Relaxed surfaces of CaNi4B4 (P42/n)

Miller indices refer to the conventional cell with roughly a = 7.1 Å, c = 3.8 Å. A slab's termination, or an adsorbate's site, needn't be the most stable one. Unless it was free, the lattice is the bulk crystal's, which may come from another functional.

A (100) slab with H added as an adsorbate (32 B, 8 Ca, 1 H and 32 Ni atoms), relaxed in RPBE with the first 55 atoms held:
73
Lattice="7.1448 0 0 0 7.6624 0 0 0 29.3096" pbc="T T F"
Ca 1.764 5.121 6.376
Ni 6.128 2.369 7.395
Ni 6.15 6.201 7.378
Ni 4.553 0.467 7.499
B 4.086 2.402 7.538
Ni 4.557 4.305 7.472
B 6.561 4.305 7.645
B 4.095 6.229 7.554
B 6.556 0.475 7.657
B 0.57 3.27 8.367
B 0.58 7.087 8.359
B 3.069 1.36 8.513
Ni 2.603 3.293 8.7
B 3.21 5.189 8.656
Ni 2.599 7.105 8.712
Ni 0.841 1.366 8.867
Ni 0.776 5.197 8.998
Ca 5.349 2.85 9.944
Ca 5.348 6.676 9.96
Ni 2.749 1.394 10.595
Ni 2.761 5.228 10.645
Ni 1.015 3.311 10.763
Ni 0.994 7.147 10.768
B 0.424 1.395 10.998
B 0.398 5.214 11.051
B 2.987 3.298 11.286
B 2.98 7.153 11.273
B 4.15 0.591 11.952
B 4.145 4.415 11.979
B 6.87 2.498 12.171
B 6.868 6.326 12.201
Ni 6.172 0.586 12.36
Ni 6.157 4.416 12.399
Ni 4.32 2.493 12.633
Ni 4.277 6.327 12.643
Ca 1.79 0.892 13.39
Ca 1.783 4.723 13.419
Ni 6.44 2.496 14.167
Ni 6.398 6.325 14.176
Ni 4.56 0.585 14.411
Ni 4.545 4.417 14.449
B 3.85 2.495 14.608
B 3.847 6.329 14.638
B 6.573 0.584 14.83
B 6.568 4.422 14.857
B 0.593 3.321 15.537
B 0.585 7.129 15.523
B 3.174 1.382 15.759
B 3.148 5.226 15.811
Ni 2.578 3.316 16.042
Ni 2.557 7.142 16.046
Ni 0.811 1.396 16.165
Ni 0.823 5.225 16.215
Ca 5.369 2.844 16.849
Ca 5.368 6.682 16.866
Ni 2.798 1.385 17.792
Ni 2.725 5.213 17.94
Ni 0.982 3.299 18.035
Ni 0.958 7.154 18.094
B 0.377 1.422 18.207
B 0.518 5.208 18.294
B 2.979 3.265 18.447
B 3 7.121 18.412
B 4.167 0.498 19.111
B 4.161 4.321 19.124
B 6.626 6.246 19.234
Ni 6.149 0.478 19.293
Ni 6.148 4.323 19.255
Ni 4.571 2.39 19.408
Ni 4.575 6.219 19.383
B 6.756 2.418 19.527
Ca 1.893 1.249 20.445
H 0.035 2.501 20.718

A (100) slab with H added as an adsorbate (32 B, 8 Ca, 1 H and 32 Ni atoms), relaxed in RPBE with the first 55 atoms held:
73
Lattice="7.1448 0 0 0 7.6624 0 0 0 29.3096" pbc="T T F"
Ca 1.764 5.121 6.376
Ni 6.128 2.369 7.395
Ni 6.15 6.201 7.378
Ni 4.553 0.467 7.499
B 4.086 2.402 7.538
Ni 4.557 4.305 7.472
B 6.561 4.305 7.645
B 4.095 6.229 7.554
B 6.556 0.475 7.657
B 0.57 3.27 8.367
B 0.58 7.087 8.359
B 3.069 1.36 8.513
Ni 2.603 3.293 8.7
B 3.21 5.189 8.656
Ni 2.599 7.105 8.712
Ni 0.841 1.366 8.867
Ni 0.776 5.197 8.998
Ca 5.349 2.85 9.944
Ca 5.348 6.676 9.96
Ni 2.749 1.394 10.595
Ni 2.761 5.228 10.645
Ni 1.015 3.311 10.763
Ni 0.994 7.147 10.768
B 0.424 1.395 10.998
B 0.398 5.214 11.051
B 2.987 3.298 11.286
B 2.98 7.153 11.273
B 4.15 0.591 11.952
B 4.145 4.415 11.979
B 6.87 2.498 12.171
B 6.868 6.326 12.201
Ni 6.172 0.586 12.36
Ni 6.157 4.416 12.399
Ni 4.32 2.493 12.633
Ni 4.277 6.327 12.643
Ca 1.79 0.892 13.39
Ca 1.783 4.723 13.419
Ni 6.44 2.496 14.167
Ni 6.398 6.325 14.176
Ni 4.56 0.585 14.411
Ni 4.545 4.417 14.449
B 3.85 2.495 14.608
B 3.847 6.329 14.638
B 6.573 0.584 14.83
B 6.568 4.422 14.857
B 0.593 3.321 15.537
B 0.585 7.129 15.523
B 3.174 1.382 15.759
B 3.148 5.226 15.811
Ni 2.578 3.316 16.042
Ni 2.557 7.142 16.046
Ni 0.811 1.396 16.165
Ni 0.823 5.225 16.215
Ca 5.369 2.844 16.849
Ca 5.368 6.682 16.866
Ni 2.738 1.41 17.862
Ni 2.725 5.217 17.915
Ni 0.938 7.146 17.967
Ni 0.954 3.324 18.086
B 0.434 1.401 18.204
B 0.442 5.255 18.281
B 3.011 7.111 18.335
B 2.984 3.296 18.425
B 4.135 0.506 19.096
B 4.159 4.353 19.124
Ni 6.117 0.519 19.233
B 6.622 2.423 19.239
Ni 6.148 4.33 19.307
Ni 4.542 2.402 19.386
Ni 4.561 6.245 19.398
B 6.788 6.279 19.556
Ca 1.672 0.469 20.474
H 0.161 6.251 20.708

A (100) slab with H added as an adsorbate (32 B, 8 Ca, 1 H and 32 Ni atoms), relaxed in RPBE with the first 55 atoms held:
73
Lattice="7.1448 0 0 0 7.6624 0 0 0 29.3096" pbc="T T F"
Ca 1.764 5.121 6.376
Ni 6.128 2.369 7.395
Ni 6.15 6.201 7.378
Ni 4.553 0.467 7.499
B 4.086 2.402 7.538
Ni 4.557 4.305 7.472
B 6.561 4.305 7.645
B 4.095 6.229 7.554
B 6.556 0.475 7.657
B 0.57 3.27 8.367
B 0.58 7.087 8.359
B 3.069 1.36 8.513
Ni 2.603 3.293 8.7
B 3.21 5.189 8.656
Ni 2.599 7.105 8.712
Ni 0.841 1.366 8.867
Ni 0.776 5.197 8.998
Ca 5.349 2.85 9.944
Ca 5.348 6.676 9.96
Ni 2.749 1.394 10.595
Ni 2.761 5.228 10.645
Ni 1.015 3.311 10.763
Ni 0.994 7.147 10.768
B 0.424 1.395 10.998
B 0.398 5.214 11.051
B 2.987 3.298 11.286
B 2.98 7.153 11.273
B 4.15 0.591 11.952
B 4.145 4.415 11.979
B 6.87 2.498 12.171
B 6.868 6.326 12.201
Ni 6.172 0.586 12.36
Ni 6.157 4.416 12.399
Ni 4.32 2.493 12.633
Ni 4.277 6.327 12.643
Ca 1.79 0.892 13.39
Ca 1.783 4.723 13.419
Ni 6.44 2.496 14.167
Ni 6.398 6.325 14.176
Ni 4.56 0.585 14.411
Ni 4.545 4.417 14.449
B 3.85 2.495 14.608
B 3.847 6.329 14.638
B 6.573 0.584 14.83
B 6.568 4.422 14.857
B 0.593 3.321 15.537
B 0.585 7.129 15.523
B 3.174 1.382 15.759
B 3.148 5.226 15.811
Ni 2.578 3.316 16.042
Ni 2.557 7.142 16.046
Ni 0.811 1.396 16.165
Ni 0.823 5.225 16.215
Ca 5.369 2.844 16.849
Ca 5.368 6.682 16.866
Ni 2.757 1.349 17.847
Ni 2.732 5.214 17.934
B 0.347 1.35 18.14
Ni 0.957 3.279 18.077
Ni 0.961 7.128 18.092
B 0.508 5.202 18.301
B 2.978 3.249 18.431
B 3.022 7.123 18.468
B 4.159 4.302 19.104
B 6.584 2.395 19.202
Ni 6.124 0.47 19.326
Ni 6.164 4.297 19.278
B 6.625 6.242 19.258
Ni 4.567 2.38 19.369
Ni 4.592 6.18 19.402
B 3.995 0.448 19.588
Ca 1.65 1.466 20.459
H 3.588 0.478 20.792

A (100) slab with OH added as an adsorbate (32 B, 8 Ca, 1 H, 32 Ni and 1 O atoms), relaxed in RPBE with the first 55 atoms held:
74
Lattice="7.1448 0 0 0 7.6624 0 0 0 29.3096" pbc="T T F"
Ca 1.764 5.121 6.376
Ni 6.128 2.369 7.395
Ni 6.15 6.201 7.378
Ni 4.553 0.467 7.499
B 4.086 2.402 7.538
Ni 4.557 4.305 7.472
B 6.561 4.305 7.645
B 4.095 6.229 7.554
B 6.556 0.475 7.657
B 0.57 3.27 8.367
B 0.58 7.087 8.359
B 3.069 1.36 8.513
Ni 2.603 3.293 8.7
B 3.21 5.189 8.656
Ni 2.599 7.105 8.712
Ni 0.841 1.366 8.867
Ni 0.776 5.197 8.998
Ca 5.349 2.85 9.944
Ca 5.348 6.676 9.96
Ni 2.749 1.394 10.595
Ni 2.761 5.228 10.645
Ni 1.015 3.311 10.763
Ni 0.994 7.147 10.768
B 0.424 1.395 10.998
B 0.398 5.214 11.051
B 2.987 3.298 11.286
B 2.98 7.153 11.273
B 4.15 0.591 11.952
B 4.145 4.415 11.979
B 6.87 2.498 12.171
B 6.868 6.326 12.201
Ni 6.172 0.586 12.36
Ni 6.157 4.416 12.399
Ni 4.32 2.493 12.633
Ni 4.277 6.327 12.643
Ca 1.79 0.892 13.39
Ca 1.783 4.723 13.419
Ni 6.44 2.496 14.167
Ni 6.398 6.325 14.176
Ni 4.56 0.585 14.411
Ni 4.545 4.417 14.449
B 3.85 2.495 14.608
B 3.847 6.329 14.638
B 6.573 0.584 14.83
B 6.568 4.422 14.857
B 0.593 3.321 15.537
B 0.585 7.129 15.523
B 3.174 1.382 15.759
B 3.148 5.226 15.811
Ni 2.578 3.316 16.042
Ni 2.557 7.142 16.046
Ni 0.811 1.396 16.165
Ni 0.823 5.225 16.215
Ca 5.369 2.844 16.849
Ca 5.368 6.682 16.866
Ni 2.783 1.397 17.81
Ni 2.723 5.212 17.937
Ni 0.969 3.299 18.033
Ni 0.96 7.152 18.086
B 0.399 1.431 18.243
B 0.517 5.208 18.293
B 3.019 7.119 18.37
B 2.973 3.266 18.453
B 4.186 0.501 19.077
B 4.15 4.323 19.127
Ni 6.133 4.327 19.213
B 6.629 6.246 19.237
Ni 6.162 0.488 19.277
Ni 4.574 2.389 19.4
Ni 4.576 6.222 19.379
B 6.768 2.441 19.626
Ca 1.926 0.98 20.501
O 0.248 2.45 21.019
H 0.315 3.377 21.309

A (100) slab with OH added as an adsorbate (32 B, 8 Ca, 1 H, 32 Ni and 1 O atoms), relaxed in RPBE with the first 55 atoms held:
74
Lattice="7.1448 0 0 0 7.6624 0 0 0 29.3096" pbc="T T F"
Ca 1.764 5.121 6.376
Ni 6.128 2.369 7.395
Ni 6.15 6.201 7.378
Ni 4.553 0.467 7.499
B 4.086 2.402 7.538
Ni 4.557 4.305 7.472
B 6.561 4.305 7.645
B 4.095 6.229 7.554
B 6.556 0.475 7.657
B 0.57 3.27 8.367
B 0.58 7.087 8.359
B 3.069 1.36 8.513
Ni 2.603 3.293 8.7
B 3.21 5.189 8.656
Ni 2.599 7.105 8.712
Ni 0.841 1.366 8.867
Ni 0.776 5.197 8.998
Ca 5.349 2.85 9.944
Ca 5.348 6.676 9.96
Ni 2.749 1.394 10.595
Ni 2.761 5.228 10.645
Ni 1.015 3.311 10.763
Ni 0.994 7.147 10.768
B 0.424 1.395 10.998
B 0.398 5.214 11.051
B 2.987 3.298 11.286
B 2.98 7.153 11.273
B 4.15 0.591 11.952
B 4.145 4.415 11.979
B 6.87 2.498 12.171
B 6.868 6.326 12.201
Ni 6.172 0.586 12.36
Ni 6.157 4.416 12.399
Ni 4.32 2.493 12.633
Ni 4.277 6.327 12.643
Ca 1.79 0.892 13.39
Ca 1.783 4.723 13.419
Ni 6.44 2.496 14.167
Ni 6.398 6.325 14.176
Ni 4.56 0.585 14.411
Ni 4.545 4.417 14.449
B 3.85 2.495 14.608
B 3.847 6.329 14.638
B 6.573 0.584 14.83
B 6.568 4.422 14.857
B 0.593 3.321 15.537
B 0.585 7.129 15.523
B 3.174 1.382 15.759
B 3.148 5.226 15.811
Ni 2.578 3.316 16.042
Ni 2.557 7.142 16.046
Ni 0.811 1.396 16.165
Ni 0.823 5.225 16.215
Ca 5.369 2.844 16.849
Ca 5.368 6.682 16.866
Ni 2.751 1.376 17.873
Ni 2.729 5.204 17.934
Ni 0.96 3.29 18.079
Ni 0.959 7.125 18.095
B 0.457 1.37 18.226
B 0.505 5.199 18.3
B 2.99 3.269 18.414
B 2.995 7.102 18.408
B 4.163 0.487 19.099
B 4.166 4.32 19.112
B 6.62 2.407 19.227
Ni 6.153 0.482 19.277
Ni 6.158 4.308 19.288
B 6.622 6.243 19.252
Ni 4.571 2.38 19.369
Ni 4.578 6.212 19.379
Ca 1.781 1.146 20.892
O 1.881 1.202 22.87
H 1.919 1.223 23.832

A (100) slab (32 B, 8 Ca and 32 Ni atoms), relaxed in RPBE with the first 55 atoms held:
72
Lattice="7.1448 0 0 0 7.6624 0 0 0 29.3096" pbc="T T F"
Ca 1.764 5.121 6.376
Ni 6.128 2.369 7.395
Ni 6.15 6.201 7.378
Ni 4.553 0.467 7.499
B 4.086 2.402 7.538
Ni 4.557 4.305 7.472
B 6.561 4.305 7.645
B 4.095 6.229 7.554
B 6.556 0.475 7.657
B 0.57 3.27 8.367
B 0.58 7.087 8.359
B 3.069 1.36 8.513
Ni 2.603 3.293 8.7
B 3.21 5.189 8.656
Ni 2.599 7.105 8.712
Ni 0.841 1.366 8.867
Ni 0.776 5.197 8.998
Ca 5.349 2.85 9.944
Ca 5.348 6.676 9.96
Ni 2.749 1.394 10.595
Ni 2.761 5.228 10.645
Ni 1.015 3.311 10.763
Ni 0.994 7.147 10.768
B 0.424 1.395 10.998
B 0.398 5.214 11.051
B 2.987 3.298 11.286
B 2.98 7.153 11.273
B 4.15 0.591 11.952
B 4.145 4.415 11.979
B 6.87 2.498 12.171
B 6.868 6.326 12.201
Ni 6.172 0.586 12.36
Ni 6.157 4.416 12.399
Ni 4.32 2.493 12.633
Ni 4.277 6.327 12.643
Ca 1.79 0.892 13.39
Ca 1.783 4.723 13.419
Ni 6.44 2.496 14.167
Ni 6.398 6.325 14.176
Ni 4.56 0.585 14.411
Ni 4.545 4.417 14.449
B 3.85 2.495 14.608
B 3.847 6.329 14.638
B 6.573 0.584 14.83
B 6.568 4.422 14.857
B 0.593 3.321 15.537
B 0.585 7.129 15.523
B 3.174 1.382 15.759
B 3.148 5.226 15.811
Ni 2.578 3.316 16.042
Ni 2.557 7.142 16.046
Ni 0.811 1.396 16.165
Ni 0.823 5.225 16.215
Ca 5.369 2.844 16.849
Ca 5.368 6.682 16.866
Ni 2.797 1.367 17.809
Ni 2.733 5.195 17.94
Ni 0.972 3.271 18.102
Ni 0.966 7.121 18.106
B 0.36 1.356 18.158
B 0.496 5.19 18.292
B 3.006 7.099 18.428
B 2.991 3.254 18.451
B 4.157 0.471 19.158
B 4.161 4.305 19.153
Ni 6.16 0.47 19.342
B 6.626 2.394 19.263
Ni 6.164 4.295 19.314
B 6.628 6.228 19.274
Ni 4.567 2.367 19.435
Ni 4.585 6.198 19.412
Ca 1.815 1.253 20.432

A (100) slab (16 B, 4 Ca and 16 Ni atoms), relaxed in r2SCAN with the first 14 atoms held:
36
Lattice="3.7624 0 0 0 7.0473 0 0 0 28.3292" pbc="T T F"
Ni 2.423 2.752 11.819
Ni 0.541 0.976 12.024
B 2.431 0.342 12.218
B 0.55 2.947 12.454
B 3.213 4.101 13.137
B 1.331 6.705 13.373
Ni 3.221 6.071 13.567
Ni 1.34 4.295 13.772
Ca 2.822 1.762 14.557
Ni 1.34 6.276 15.343
Ni 3.221 4.5 15.547
B 1.331 3.865 15.742
B 3.213 6.47 15.977
B 0.55 0.577 16.661
Ca 2.565 1.729 7.59
Ni 1.437 6.05 8.519
B 1.406 4.01 8.731
Ni 3.303 4.475 8.666
B 3.302 6.476 8.802
B 0.592 0.586 9.482
Ni 0.566 2.54 9.95
B 2.448 3.163 9.87
Ni 2.455 0.767 10.222
Ca 0.893 5.299 11.091
B 2.425 3.122 16.889
Ni 0.531 2.555 17.134
Ni 2.43 0.832 17.293
Ca 1.077 5.308 17.951
Ni 2.438 2.703 18.989
Ni 0.553 0.947 19.106
B 2.441 0.538 19.369
B 0.577 2.948 19.471
B 3.294 4.13 20.139
Ni 3.308 6.088 20.301
B 1.41 6.549 20.292
Ni 1.437 4.529 20.394

A (130) slab (40 B, 10 Ca and 40 Ni atoms), relaxed in r2SCAN:
90
Lattice="3.7624 0 0 0 22.2855 0 0 0 25.1492" pbc="T T F"
B 3.239 4.834 7.841
B 0.524 15.976 7.841
B 2.364 8.429 7.851
Ni 0.463 8.866 7.947
B 1.399 19.572 7.851
Ni 3.299 20.008 7.947
Ca 2.75 2.188 8.026
Ca 1.012 13.331 8.026
Ni 1.354 4.975 8.238
Ni 2.409 16.118 8.238
Ni 2.318 10.4 8.273
Ni 1.444 21.543 8.273
B 1.345 7.15 8.41
B 2.418 18.293 8.41
Ni 3.238 6.672 8.517
Ni 0.525 17.815 8.517
B 0.454 10.714 8.651
B 3.308 21.857 8.651
B 0.6 0.476 9.645
B 3.163 11.619 9.645
B 1.363 3.805 9.831
B 2.4 14.948 9.831
Ni 3.264 4.496 9.981
Ni 0.498 15.639 9.981
Ni 1.377 6.259 10.329
Ni 2.385 17.402 10.329
Ni 2.464 0.414 10.359
Ni 1.299 11.557 10.359
Ca 2.867 8.879 10.45
Ca 0.896 20.022 10.45
Ni 0.555 2.166 10.703
B 2.442 2.786 10.719
Ni 3.207 13.309 10.703
B 1.321 13.929 10.719
B 3.248 6.21 11.022
B 0.515 17.353 11.022
B 0.576 7.097 12.027
B 3.187 18.24 12.027
Ni 0.56 0.063 12.131
B 1.322 10.515 12.11
Ni 3.202 11.205 12.131
B 2.441 21.658 12.11
Ni 2.443 1.8 12.479
Ni 1.32 12.943 12.479
Ca 1.123 4.457 12.575
Ca 2.64 15.6 12.575
Ni 2.443 7.114 12.671
Ni 1.32 18.257 12.671
Ni 0.56 8.852 13.018
B 2.441 9.542 13.039
Ni 3.202 19.994 13.018
B 1.322 20.685 13.039
B 0.576 1.817 13.123
B 3.187 12.96 13.123
B 3.248 2.704 14.127
B 0.515 13.846 14.127
B 2.442 6.128 14.43
Ni 0.555 6.748 14.446
B 1.321 17.271 14.43
Ni 3.207 17.891 14.446
Ca 2.867 0.035 14.699
Ca 0.896 11.178 14.699
Ni 1.377 2.655 14.82
Ni 2.464 8.5 14.79
Ni 2.385 13.798 14.82
Ni 1.299 19.642 14.79
Ni 3.264 4.418 15.168
Ni 0.498 15.561 15.168
B 1.363 5.109 15.318
B 2.4 16.252 15.318
B 0.6 8.438 15.504
B 3.163 19.58 15.504
B 3.308 9.343 16.498
B 0.454 20.485 16.498
Ni 3.238 2.242 16.633
Ni 0.525 13.385 16.633
B 1.345 1.764 16.739
B 2.418 12.907 16.739
Ni 1.354 3.939 16.911
Ni 1.444 9.657 16.876
Ni 2.409 15.082 16.911
Ni 2.318 20.8 16.876
Ca 2.75 6.726 17.123
Ca 1.012 17.869 17.123
Ni 0.463 0.049 17.203
Ni 3.299 11.191 17.203
B 2.364 0.485 17.299
B 3.239 4.08 17.308
B 1.399 11.628 17.299
B 0.524 15.223 17.308

A (310) slab (40 B, 10 Ca and 40 Ni atoms), relaxed in r2SCAN:
90
Lattice="3.7624 0 0 0 22.2855 0 0 0 25.2987" pbc="T T F"
B 1.324 0.72 7.883
Ni 1.439 7.744 7.934
B 2.438 11.863 7.883
Ni 2.323 18.887 7.934
Ca 2.863 3.267 8.112
B 3.302 8.205 8.053
Ca 0.9 14.409 8.112
B 0.46 19.347 8.053
Ni 3.211 0.425 8.292
B 0.578 9.554 8.265
Ni 0.552 11.568 8.292
B 3.184 20.696 8.265
Ni 3.308 6.281 8.477
Ni 0.454 17.423 8.477
B 1.413 5.806 8.625
B 2.35 16.949 8.625
Ni 2.44 9.926 8.715
Ni 1.322 21.069 8.715
Ni 1.341 1.161 9.8
Ni 2.422 12.304 9.8
B 2.437 5.309 9.959
B 1.326 16.452 9.959
B 3.212 1.573 10.289
Ni 0.553 4.847 10.266
B 0.55 12.715 10.289
Ni 3.21 15.99 10.266
Ca 0.983 7.804 10.509
Ni 0.518 10.7 10.548
Ca 2.78 18.947 10.509
Ni 3.245 21.843 10.548
B 0.54 2.864 10.594
B 3.223 14.007 10.594
B 2.42 10.185 10.85
B 1.342 21.328 10.85
Ni 2.411 3.292 11.067
Ni 1.352 14.435 11.067
Ni 2.42 5.632 11.965
Ni 1.343 16.775 11.965
B 1.349 9.892 12.205
B 2.413 21.035 12.205
B 0.552 6.029 12.537
B 3.211 17.172 12.537
Ca 0.941 1.114 12.649
Ni 3.227 9.339 12.565
Ca 2.822 12.257 12.649
Ni 0.536 20.482 12.565
Ni 0.536 4.032 12.733
Ni 3.227 15.175 12.733
B 3.211 7.342 12.762
B 0.552 18.485 12.762
B 2.413 3.479 13.094
B 1.349 14.622 13.094
Ni 1.343 7.739 13.334
Ni 2.42 18.882 13.334
Ni 1.352 10.079 14.232
Ni 2.411 21.222 14.232
B 1.342 3.186 14.449
B 2.42 14.329 14.449
B 3.223 10.507 14.705
B 0.54 21.65 14.705
Ni 3.245 2.671 14.751
Ca 2.78 5.567 14.789
Ni 0.518 13.814 14.751
Ca 0.983 16.71 14.789
B 3.212 0.656 15.009
Ni 3.21 8.524 15.032
B 0.55 11.799 15.009
Ni 0.553 19.667 15.032
B 1.326 8.062 15.34
B 2.437 19.205 15.34
Ni 1.341 1.067 15.499
Ni 2.422 12.21 15.499
Ni 1.322 3.445 16.584
Ni 2.44 14.588 16.584
B 2.35 7.565 16.673
B 1.413 18.708 16.673
Ni 0.454 7.091 16.822
Ni 3.308 18.233 16.822
Ni 3.211 1.803 17.007
B 3.184 3.818 17.034
Ni 0.552 12.946 17.007
B 0.578 14.961 17.034
B 0.46 5.167 17.245
Ca 0.9 10.105 17.187
B 3.302 16.309 17.245
Ca 2.863 21.248 17.187
B 1.324 1.509 17.415
Ni 2.323 5.627 17.365
B 2.438 12.652 17.415
Ni 1.439 16.77 17.365
